Relaxed structures from a DFT study of the gas-phase reaction Ru(EtCp)(dmpd) + Si(OH)4 → Ru(OSi(OH)3)(dmpd) + EtCpH; second reactant: a molecular model of a silanol, in a model with no Si-H, surface modeled: silica, EtCpH: 1-ethylcyclopentadiene, dmpd: 2,4-dimethylpentadienyl

They can include metastable forms and fragments. Learned potentials proposed many of the starting structures.

A free molecule (7 C, 14 H, 4 O, 1 Ru and 1 Si atoms, singlet), relaxed in ωB97X-D3(BJ):
27
pbc="F F F"
Ru 0.009 0.152 -0.284
C -1.842 -0.719 -0.637
H -2.729 -0.123 -0.38
H -1.929 -1.187 -1.62
C -1.239 -1.398 0.477
C -1.887 -1.372 1.843
H -1.144 -1.418 2.653
H -2.478 -0.452 1.971
H -2.577 -2.224 1.955
C 0.097 -1.873 0.377
H 0.556 -2.199 1.316
C 1.012 -1.618 -0.709
C 0.562 -1.022 -1.923
H -0.299 -1.403 -2.476
H 1.35 -0.61 -2.563
C 2.489 -1.775 -0.425
H 2.715 -1.67 0.647
H 2.835 -2.769 -0.754
H 3.063 -1.019 -0.979
O 1.023 1.788 -0.916
Si 0.32 2.896 -0.017
O 1.331 3.811 0.892
H 2.194 3.421 1.062
O -0.655 1.877 0.938
H -1.577 2.127 1.052
O -0.752 3.937 -0.683
H -0.448 4.84 -0.818
